Relaxed surfaces of O25Ba9Zr6Ti2Pb16S14Se2 (Fmm2)

Miller indices refer to the conventional cell with roughly a = 6.0 Å, b = 167.4 Å, c = 6.0 Å. A slab's termination, or an adsorbate's site, needn't be the most stable one. Unless it was free, the lattice is the bulk crystal's, which may come from another functional.

A (010) slab (9 Ba, 25 O, 16 Pb, 14 S, 2 Se, 2 Ti and 6 Zr atoms), relaxed in r2SCAN with the first 66 atoms held:
74
Lattice="4.2113 0 0 -0.0074 4.2113 0 0 0 96.4594" pbc="T T F"
Pb 0.056 4.148 13.927
S 2.166 2.042 13.951
Pb 2.165 2.042 16.923
S 0.056 4.148 16.908
S 2.166 2.042 19.926
Pb 0.056 4.148 19.912
Pb 2.165 2.043 22.907
S 0.056 4.148 22.883
S 2.166 2.042 25.921
Pb 0.055 4.149 25.869
Pb 2.164 2.043 28.934
Se 0.056 4.148 28.923
S 2.165 2.043 32.034
Pb 0.052 4.152 32.04
S 0.059 4.145 34.945
Pb 2.157 2.051 34.974
Pb 0.043 4.161 37.997
S 2.164 2.044 38.097
S 0.085 4.119 40.859
Pb 2.111 2.097 41.041
O 1.997 2.21 43.847
Ba 0.048 4.156 43.976
Ti 2.222 1.986 45.731
O 2.087 0.14 45.766
O 4.067 2.124 45.766
O 2.01 2.197 47.685
Ba 0.003 4.201 47.747
O 2.066 0.043 49.806
Zr 2.069 2.138 49.791
O 4.164 2.145 49.806
Ba 4.173 0.038 51.899
O 2.054 2.153 51.893
O 2.062 0.043 53.995
Zr 2.06 2.148 53.994
O 4.164 2.149 53.995
Ba 4.169 0.043 56.095
O 2.058 2.15 56.095
O 2.062 0.043 58.196
Zr 2.059 2.149 58.196
O 4.164 2.149 58.196
Ba 4.168 0.043 60.296
O 2.058 2.149 60.296
O 2.062 0.043 62.397
Zr 2.059 2.149 62.397
O 4.164 2.149 62.397
Ba 4.169 0.043 64.497
O 2.058 2.15 64.498
O 2.062 0.043 66.598
Zr 2.06 2.148 66.599
O 4.164 2.149 66.598
Ba 4.173 0.038 68.694
O 2.054 2.153 68.7
O 2.066 0.043 70.787
Zr 2.069 2.138 70.802
O 4.164 2.145 70.787
Ba 0.003 4.201 72.846
O 2.01 2.197 72.908
O 2.087 0.14 74.827
O 4.067 2.124 74.827
Ti 2.222 1.986 74.862
Ba 0.048 4.156 76.617
O 1.997 2.21 76.746
Pb 2.111 2.097 79.552
S 0.085 4.119 79.734
S 2.164 2.044 82.496
Pb 0.043 4.161 82.595
Se 2.166 2.042 7.931
Pb 0.056 4.148 8.001
S 0.056 4.148 10.815
Pb 2.166 2.042 10.863
Pb 2.159 2.048 85.731
S 0.056 4.148 85.825
S 2.168 2.04 88.486
Pb 0.045 4.159 88.569

A (010) slab (9 Ba, 25 O, 16 Pb, 14 S, 2 Se, 2 Ti and 6 Zr atoms), relaxed in r2SCAN:
74
Lattice="4.2113 0 0 -0.0074 4.2113 0 0 0 96.5699" pbc="T T F"
Pb 2.161 2.046 7.909
S 0.054 4.15 7.995
S 2.163 2.045 10.652
Pb 0.053 4.151 10.75
Pb 2.162 2.046 13.875
S 0.055 4.149 13.991
Se 2.164 2.044 16.834
Pb 0.053 4.151 16.875
Pb 2.16 2.048 20.04
S 0.055 4.149 20.063
S 2.167 2.041 22.904
Pb 0.047 4.157 22.952
Pb 2.151 2.057 26.002
S 0.055 4.149 26.117
S 2.191 2.017 28.848
Pb 0.001 4.203 29.036
O 4.107 0.104 31.846
Ba 2.16 2.048 31.972
Ti 0.115 4.089 33.728
O 1.967 0.017 33.762
O 4.191 2.244 33.762
O 4.12 0.091 35.682
Ba 2.114 2.094 35.744
O 2.063 0.038 37.801
Zr 4.18 0.031 37.786
O 4.169 2.148 37.801
O 4.165 0.046 39.887
Ba 2.065 2.143 39.894
O 2.063 0.042 41.988
Zr 4.17 0.041 41.986
O 4.166 2.148 41.988
O 4.169 0.043 44.086
Ba 2.06 2.147 44.087
O 2.064 0.042 46.186
Zr 4.169 0.042 46.186
O 4.166 2.148 46.186
O 4.169 0.042 48.285
Ba 2.06 2.148 48.285
O 2.064 0.042 50.384
Zr 4.169 0.042 50.384
O 4.166 2.148 50.384
O 4.169 0.043 52.484
Ba 2.06 2.147 52.483
O 2.063 0.042 54.582
Zr 4.17 0.041 54.583
O 4.166 2.148 54.582
O 4.165 0.046 56.683
Ba 2.065 2.143 56.676
O 2.063 0.038 58.769
Zr 4.18 0.031 58.784
O 4.169 2.148 58.769
Ba 2.114 2.094 60.826
O 4.12 0.091 60.888
O 1.967 0.017 62.808
O 4.191 2.244 62.808
Ti 0.115 4.089 62.842
Ba 2.16 2.048 64.598
O 4.107 0.104 64.724
Pb 0.001 4.203 67.534
S 2.191 2.017 67.722
S 0.055 4.149 70.453
Pb 2.151 2.057 70.568
Pb 0.047 4.157 73.618
S 2.167 2.041 73.666
Pb 2.16 2.048 76.53
S 0.055 4.149 76.507
Se 2.164 2.044 79.736
Pb 0.053 4.151 79.695
S 0.055 4.149 82.579
Pb 2.162 2.046 82.695
Pb 0.053 4.151 85.82
S 2.163 2.045 85.918
S 0.054 4.15 88.575
Pb 2.161 2.046 88.66
